Relaxed structures from a DFT study of the aqueous cleavage of the Ge-Si bond of GeH2-Si on an edge of a ten-atom cage cut from silicon and capped with H, as on a (100) face, with Si elsewhere (a cluster model of SiGe) by HF; 3 further explicit waters

They can include metastable forms and fragments. Learned potentials proposed many of the starting structures.

The reactants' complex (1 F, 1 Ge, 23 H, 3 O and 9 Si atoms, singlet), relaxed in B3LYP-D4 in a continuum of water:
37
pbc="F F F"
Si -1.615 2.913 1.268
Si 0.121 1.952 0.013
Si 1.632 0.917 1.483
Si 0.54 -0.763 2.703
Si -1.217 0.192 3.931
Si -2.735 1.242 2.479
Si -3.633 -0.33 0.983
Si -1.916 -1.294 -0.294
Si -0.805 0.397 -1.481
Ge -0.381 -2.38 1.192
F 1.749 -2.57 -3.606
O 2.732 -1.833 -1.527
O 3.382 0.615 -2.389
O 2.093 -0.036 -4.74
H -2.572 3.605 0.36
H -1.06 3.929 2.206
H 0.831 3.016 -0.757
H 2.179 1.94 2.418
H 2.775 0.338 0.726
H 1.503 -1.425 3.629
H -0.68 1.193 4.895
H -1.918 -0.863 4.716
H -3.838 1.856 3.275
H -4.617 0.342 0.089
H -4.357 -1.388 1.742
H -2.491 -2.289 -1.245
H 0.255 -0.192 -2.339
H -1.773 1.098 -2.371
H 0.75 -3.065 0.389
H -1.113 -3.483 1.989
H 2.968 -0.88 -1.71
H 2.078 -1.822 -0.81
H 2.144 -2.287 -2.704
H 2.904 0.524 -3.25
H 2.978 1.378 -1.948
H 1.87 -0.948 -4.461
H 1.236 0.403 -4.854

The products' complex (1 F, 1 Ge, 23 H, 3 O and 9 Si atoms, singlet), relaxed in B3LYP-D4 in a continuum of water:
37
pbc="F F F"
Si 2.596 -2.596 -0.619
Si 2.934 -1.017 1.084
Si 1.56 -1.551 2.909
Si -0.708 -1.603 2.292
Si -1.066 -3.005 0.444
Si 0.367 -2.506 -1.349
Si -0.116 -0.391 -2.277
Si 1.59 1.17 -1.849
Si 2.441 1.167 0.341
Ge -1.486 0.603 1.786
F -3.259 0.373 1.371
O -3.94 1.4 -1.102
O -2.071 3.342 -1.712
O -0.491 4.224 0.381
H 3.51 -2.312 -1.76
H 2.909 -3.959 -0.106
H 4.355 -1.066 1.535
H 1.752 -0.565 4.007
H 1.909 -2.902 3.43
H -1.531 -2.057 3.448
H -0.822 -4.407 0.885
H -2.486 -2.899 0.009
H 0.152 -3.544 -2.399
H -0.23 -0.542 -3.755
H -1.425 0.096 -1.773
H 2.728 0.803 -2.741
H 1.468 1.79 1.281
H 3.683 1.988 0.374
H -1.554 1.601 2.954
H -0.954 1.254 0.505
H -2.717 2.627 -1.49
H -3.804 0.674 -1.729
H -3.737 1.009 -0.227
H -1.504 2.959 -2.399
H 1.141 2.538 -2.232
H -0.142 3.44 0.83
H -1.052 3.863 -0.345

A reactant or product on its own (1 Ge, 16 H and 9 Si atoms, singlet), relaxed in B3LYP-D4 in a continuum of water:
26
pbc="F F F"
Si -1.157 -1.137 -2.16
Si 0.671 -2.024 -0.984
Si 0.04 -2.414 1.244
Si -0.646 -0.408 2.247
Si -2.456 0.486 1.051
Si -1.829 0.885 -1.177
Si -0.043 2.409 -1.254
Si 1.802 1.543 -0.092
Si 2.45 -0.494 -1.059
Ge 1.169 1.155 2.187
H -0.777 -0.907 -3.582
H -2.287 -2.108 -2.142
H 1.094 -3.309 -1.613
H 1.189 -2.989 1.999
H -1.069 -3.408 1.279
H -1.052 -0.662 3.66
H -2.9 1.759 1.685
H -3.605 -0.462 1.08
H -2.992 1.444 -1.928
H 0.325 2.67 -2.674
H -0.459 3.704 -0.647
H 2.934 2.512 -0.148
H 3.623 -1.048 -0.326
H 2.86 -0.278 -2.475
H 0.742 2.484 2.85
H 2.373 0.596 2.98

A reactant or product on its own (1 F, 1 Ge, 17 H and 9 Si atoms, singlet), relaxed in B3LYP-D4 in a continuum of water:
28
pbc="F F F"
F 2.423 1.827 -3.23
Ge 1.446 0.404 -2.652
Si 2.468 -0.168 -0.56
Si 2.084 1.525 1.022
Si -0.139 1.557 1.776
Si -1.617 2.211 0.058
Si -2.966 0.428 -0.671
Si -1.818 -1.595 -0.987
Si -0.511 -2.157 0.894
Si -0.723 -0.561 2.601
Si 1.732 -2.259 0.22
H 1.631 -0.617 -3.79
H 0.018 0.967 -2.623
H 3.924 -0.244 -0.87
H 2.986 1.279 2.181
H 2.441 2.845 0.433
H -0.228 2.556 2.881
H -2.516 3.274 0.59
H -0.855 2.793 -1.077
H -3.978 0.186 0.396
H -3.696 0.811 -1.912
H -2.798 -2.683 -1.257
H -0.922 -1.499 -2.174
H -0.929 -3.496 1.401
H 0.164 -0.927 3.739
H -2.127 -0.537 3.099
H 1.902 -3.275 -0.855
H 2.604 -2.643 1.365
